Relaxed point defects in MgSnLi2Se4 (I-42m)

Each is one defect in a periodic cell, named by the atoms that it adds and removes. Nearby atoms may have rearranged, and its site needn't be the most stable one. Unless it was free, the lattice is the bulk crystal's, which may come from another functional.

Sn in place of one Se atom (Li12Mg6Se23Sn7, charge -1, atomic moments summing to 0.6 μB), loosely relaxed in r2SCAN+rVV10:
48
Lattice="2.9108 -8.7323 -5.9382 2.9108 8.7323 -5.9382 8.7323 -2.9108 5.9382" pbc="T T T"
Mg 5.811 0.047 -11.561
Li 5.843 -2.991 -8.953
Li 8.832 -0.646 -8.802
Li 5.113 2.955 -8.689
Se 4.437 -4.358 -7.464
Se 7.144 -1.546 -7.358
Se 4.16 1.249 -7.294
Sn 5.954 -5.705 -5.874
Mg 3.006 -2.876 -5.937
Mg 8.957 -2.755 -5.945
Sn 5.807 -0.019 -5.836
Se 7.505 -4.182 -4.505
Se 7.318 1.478 -4.47
Se 4.437 4.401 -4.473
Se 10.353 -1.265 -4.448
Se 13.024 -4.431 -4.294
Se 4.383 -1.429 -4.297
Sn 4.608 -6.997 -3.763
Li 8.658 -5.833 -3.098
Li 5.872 -3.036 -3.047
Li 11.474 -2.968 -3.001
Li 8.765 -0.009 -2.988
Li 5.891 2.996 -3.006
Li 2.87 0.067 -2.874
Se 6.89 -7.321 -2.053
Se 4.25 -4.698 -1.957
Se 7.271 -1.51 -1.576
Se 4.422 1.571 -1.565
Se 7.413 4.42 -1.564
Se 10.107 -4.467 -1.53
Se 10.205 1.494 -1.513
Se 10.349 -10.206 -1.373
Se 1.379 -1.276 -1.368
Mg 5.751 -5.898 -0.267
Sn 8.774 -8.476 -0.196
Sn 3.001 -2.934 -0.195
Sn 8.692 -2.969 -0.056
Mg 5.831 0.037 -0.065
Sn 8.751 2.929 0
Mg 11.574 0.009 0.116
Se 7.197 -4.472 1.336
Se 4.5 -1.539 1.442
Se 10.226 -7.125 1.531
Se 10.077 -1.534 1.526
Se 7.319 1.453 1.492
Li 8.744 -5.668 2.99
Li 6.053 -2.883 2.962
Li 8.748 -0.013 3.036

Sn in place of one Li atom (Li11Mg6Se24Sn7, charge +3), loosely relaxed in r2SCAN+rVV10:
48
Lattice="2.9108 -8.7323 -5.9382 2.9108 8.7323 -5.9382 8.7323 -2.9108 5.9382" pbc="T T T"
Li 5.809 -2.947 -8.908
Sn 5.824 2.912 -8.899
Li 8.807 -0.044 -8.809
Se 4.358 -4.4 -7.454
Se 7.27 -1.465 -7.473
Se 4.342 1.404 -7.469
Sn 5.918 -5.704 -5.988
Mg 3.004 -2.802 -6.009
Sn 11.579 -0.141 -6.014
Mg 8.752 -2.939 -5.921
Sn 5.956 -0.051 -5.874
Mg 8.855 2.837 -5.879
Sn 5.705 5.901 -5.835
Se 4.403 -7.296 -4.414
Se 13.079 -4.444 -4.412
Se 10.176 -1.419 -4.378
Se 4.371 -1.349 -4.422
Se 7.264 1.491 -4.409
Se 4.372 4.329 -4.415
Se 7.272 -4.377 -4.35
Li 11.596 -2.987 -3.095
Li 5.831 -2.839 -3.078
Li 8.821 -5.818 -2.984
Li 2.896 0.068 -2.971
Li 8.727 5.768 -2.983
Li 8.657 -0.01 -2.932
Li 5.806 2.902 -2.912
Li 11.589 2.964 -2.877
Se 10.193 -10.187 -1.558
Se 10.112 1.485 -1.575
Se 7.379 -7.279 -1.526
Se 4.383 -4.309 -1.509
Se 10.191 -4.316 -1.521
Se 7.232 -1.517 -1.522
Se 1.494 -1.446 -1.536
Se 4.32 1.456 -1.481
Se 7.279 4.356 -1.522
Mg 11.527 5.719 -0.053
Sn 8.729 -2.891 -0.016
Mg 5.838 -0.003 0.015
Mg 11.505 0.102 0.018
Sn 8.685 2.895 -0.01
Se 10.155 -7.262 1.508
Se 7.334 -4.351 1.513
Se 4.349 -1.491 1.527
Se 10.176 -1.476 1.498
Se 7.3 1.451 1.529
Li 8.749 -0.01 2.922

One interstitial Li atom (Li33Mg16Se64Sn16, charge +1), relaxed in r2SCAN+rVV10:
129
Lattice="11.6431 11.6431 0 -11.6431 11.6431 0 0 11.6431 11.8763" pbc="T T T"
Mg 0.017 11.606 0.007
Mg 5.802 11.668 0.007
Sn 2.927 14.535 -0.001
Se -1.503 15.988 1.448
Se -4.333 18.933 1.443
Se -1.479 4.348 1.523
Se -4.355 7.292 1.523
Se 1.464 7.294 1.516
Se -7.305 10.168 1.533
Se -1.478 10.164 1.522
Se 4.355 10.159 1.517
Se -10.174 13.114 1.531
Se 1.453 13.123 1.518
Se 7.287 13.119 1.522
Se -7.331 15.97 1.548
Se 4.345 15.989 1.519
Se -4.38 13.061 1.554
Se 1.496 18.957 1.552
Se -1.458 21.865 1.554
Li -0.002 2.922 2.966
Li -2.912 5.827 2.966
Li 2.891 5.835 2.98
Li -5.82 8.731 2.967
Li -0.002 8.734 2.972
Li -8.735 11.649 2.974
Li -2.899 11.614 2.995
Li 2.908 11.648 2.964
Li 8.715 11.683 2.995
Li -5.832 14.557 2.982
Li -0.004 14.567 2.979
Li 5.824 14.563 2.973
Li -2.915 17.47 3.045
Li 2.927 17.462 2.983
Li -5.819 20.368 2.976
Li 0.007 20.385 2.984
Se -1.436 7.255 4.414
Se -4.388 10.195 4.417
Se 1.442 10.203 4.411
Se -7.258 13.076 4.413
Se -1.436 13.077 4.412
Se 4.387 13.079 4.409
Se -10.204 16.021 4.415
Se -4.39 16.017 4.415
Se 1.44 16.026 4.408
Se 7.267 16.028 4.415
Se -7.255 18.898 4.408
Se -1.426 18.909 4.413
Se 4.391 18.904 4.416
Se -4.379 21.847 4.409
Se 1.445 21.851 4.414
Se -1.424 24.73 4.415
Sn 0.002 5.816 5.929
Mg -2.91 8.729 5.931
Mg 2.909 8.727 5.934
Sn 0.007 11.636 5.936
Sn 5.811 11.634 5.934
Mg -2.911 14.545 5.938
Mg 2.908 14.545 5.934
Mg 8.729 14.544 5.93
Sn -5.825 17.46 5.942
Sn -0.001 17.457 5.941
Sn 5.819 17.456 5.93
Mg -2.914 20.372 5.937
Mg 2.91 20.371 5.934
Sn 0.001 23.279 5.936
Sn 5.819 23.28 5.935
Mg 2.91 26.191 5.934
Se -1.446 10.203 7.459
Se -4.397 13.089 7.453
Se 1.433 13.08 7.459
Se -7.263 16.02 7.453
Se -1.449 16.027 7.454
Se 4.376 16.025 7.459
Se -10.211 18.899 7.461
Se -4.386 18.899 7.455
Se 1.428 18.906 7.452
Se 7.246 18.911 7.456
Se -7.268 21.844 7.458
Se -1.437 21.837 7.451
Se 4.373 21.85 7.454
Se -4.388 24.72 7.456
Se 1.436 24.719 7.455
Se -1.435 27.657 7.453
Li 8.734 17.469 8.821
Li -0.005 8.726 8.892
Li 2.91 11.647 8.904
Li -2.894 11.684 8.874
Li -5.82 14.565 8.903
Li -0.005 14.563 8.896
Li 5.821 14.566 8.887
Li -8.713 17.477 8.887
Li -2.911 17.47 8.904
Li 2.89 17.462 8.884
Li -5.822 20.377 8.897
Li -0.004 20.375 8.902
Li 5.813 20.389 8.885
Li -2.927 23.255 8.873
Li 2.912 23.292 8.895
Li 0.007 26.197 8.886
Se -1.467 13.121 10.349
Se -4.343 15.989 10.347
Se 1.475 15.989 10.35
Se -1.47 18.937 10.347
Se 4.319 18.963 10.313
Se -4.347 21.806 10.348
Se 1.48 21.813 10.337
Se 7.28 21.866 10.316
Se -1.448 24.704 10.314
Se 4.351 24.757 10.338
Se 1.51 27.608 10.318
Se -7.289 18.936 10.352
Se -10.178 21.8 10.352
Se -7.279 24.767 10.351
Se -4.323 27.631 10.417
Se -1.493 30.576 10.422
Mg 0.019 11.669 11.863
Sn 2.893 14.536 11.871
Sn -2.911 14.553 11.875
Mg -5.814 17.458 11.874
Mg -0.01 17.459 11.872
Mg 5.659 17.46 11.865
Sn -8.717 20.378 11.873
Sn -2.913 20.362 11.874
Sn 2.893 20.38 11.873
Sn 8.733 20.534 11.873
Mg -5.845 23.248 11.863
Sn -2.915 26.025 11.872
Li -2.913 29.103 11.872
Mg 0.158 29.099 11.874

Li in place of one Mg atom (Li33Mg15Se64Sn16, charge -1), relaxed in r2SCAN+rVV10:
128
Lattice="11.6431 11.6431 0 -11.6431 11.6431 0 0 11.6431 11.8763" pbc="T T T"
Mg 0.003 5.793 0
Sn 2.916 8.724 0.001
Sn -8.758 14.52 0.038
Sn -2.914 14.548 0.001
Mg -5.82 17.463 0.001
Mg -0.001 17.49 0
Sn -2.884 20.395 0.038
Se -1.497 4.35 1.509
Se -4.349 7.297 1.526
Se 1.466 7.297 1.523
Se -7.296 10.149 1.509
Se -1.48 10.168 1.517
Se 4.344 10.176 1.517
Se -10.184 13.1 1.523
Se -4.353 13.109 1.523
Se 1.47 13.117 1.521
Se 7.288 13.138 1.513
Se -7.288 16.001 1.512
Se -1.475 15.988 1.52
Se 4.339 15.989 1.521
Se -4.365 18.928 1.516
Se 1.487 18.935 1.514
Se -1.465 21.828 1.517
Li 0.008 2.904 2.923
Li 8.741 11.643 2.923
Li -8.732 11.659 2.924
Li -0.006 20.395 2.923
Li -2.906 5.824 2.959
Li 2.919 5.821 2.962
Li -5.824 8.741 2.959
Li -0.001 8.74 2.973
Li 5.825 8.732 2.962
Li -2.907 11.648 2.974
Li 2.912 11.65 2.973
Li -5.823 14.568 2.961
Li 0.001 14.558 2.974
Li 5.823 14.558 2.959
Li -2.914 17.478 2.962
Li 2.909 17.474 2.96
Se -1.438 7.259 4.417
Se -4.374 10.197 4.415
Se 1.446 10.204 4.425
Se -7.25 13.073 4.406
Se -1.43 13.08 4.429
Se 4.388 13.089 4.418
Se -10.209 16.022 4.401
Se -4.368 16.021 4.422
Se 1.452 16.025 4.415
Se 7.265 16.027 4.406
Se -7.26 18.908 4.425
Se -1.419 18.908 4.403
Se 4.392 18.902 4.409
Se 1.453 21.846 4.399
Se -4.377 21.859 4.4
Se -1.436 24.729 4.403
Sn -5.818 11.638 5.935
Mg -8.733 14.55 5.917
Mg 8.734 14.548 5.927
Mg 2.908 14.55 5.945
Sn -5.82 17.458 5.934
Sn 0 17.461 5.933
Sn 5.822 17.457 5.934
Mg -2.907 20.378 5.914
Mg 2.911 20.378 5.925
Mg 8.737 20.375 5.945
Sn -5.823 23.276 5.934
Sn 0.001 23.28 5.913
Sn 0.002 29.097 5.933
Sn 0.002 11.635 5.955
Mg -2.905 14.551 5.956
Mg -8.735 20.375 5.957
Se -4.384 18.909 7.445
Se -1.44 21.849 7.446
Se 1.431 24.722 7.443
Se -1.448 10.2 7.472
Se -4.387 13.07 7.466
Se 1.436 13.085 7.468
Se -7.268 16.021 7.45
Se -1.431 16.031 7.469
Se 4.38 16.029 7.466
Se -10.223 18.899 7.465
Se 1.44 18.906 7.451
Se 7.252 18.9 7.461
Se 4.38 21.844 7.457
Se -7.266 21.859 7.47
Se -4.39 24.728 7.453
Se -1.45 27.667 7.456
Li -5.813 14.567 8.91
Li -0.004 14.557 8.944
Li 5.819 14.556 8.911
Li -8.726 17.473 8.909
Li -2.917 17.469 8.909
Li 2.908 17.471 8.911
Li 8.733 17.471 8.911
Li -5.825 20.375 8.91
Li 0.004 20.383 8.899
Li 5.827 20.385 8.912
Li -8.745 23.281 8.948
Li -2.909 23.293 8.897
Li 2.909 23.292 8.898
Li 8.743 23.3 8.946
Li 0.001 26.201 8.898
Li 0.007 32.026 8.945
Se -1.453 13.106 10.344
Se 4.355 18.94 10.346
Se 4.355 24.754 10.349
Se -4.354 16.007 10.359
Se 1.499 15.997 10.361
Se -7.277 18.925 10.356
Se -1.458 18.936 10.35
Se -10.183 21.823 10.352
Se -4.341 21.817 10.352
Se 1.481 21.813 10.355
Se 7.297 21.797 10.36
Se -7.285 24.775 10.357
Se -1.466 24.758 10.351
Se -4.341 27.631 10.35
Se 1.472 27.635 10.354
Se -1.487 30.573 10.358
Sn -2.883 14.522 11.827
Sn -8.76 20.396 11.829
Li 0 11.648 11.869
Mg -5.822 17.465 11.872
Sn -2.911 20.365 11.868
Mg -5.848 23.284 11.872
Mg 0.001 23.285 11.875
Mg 5.851 23.287 11.873
Sn 2.913 26.193 11.868
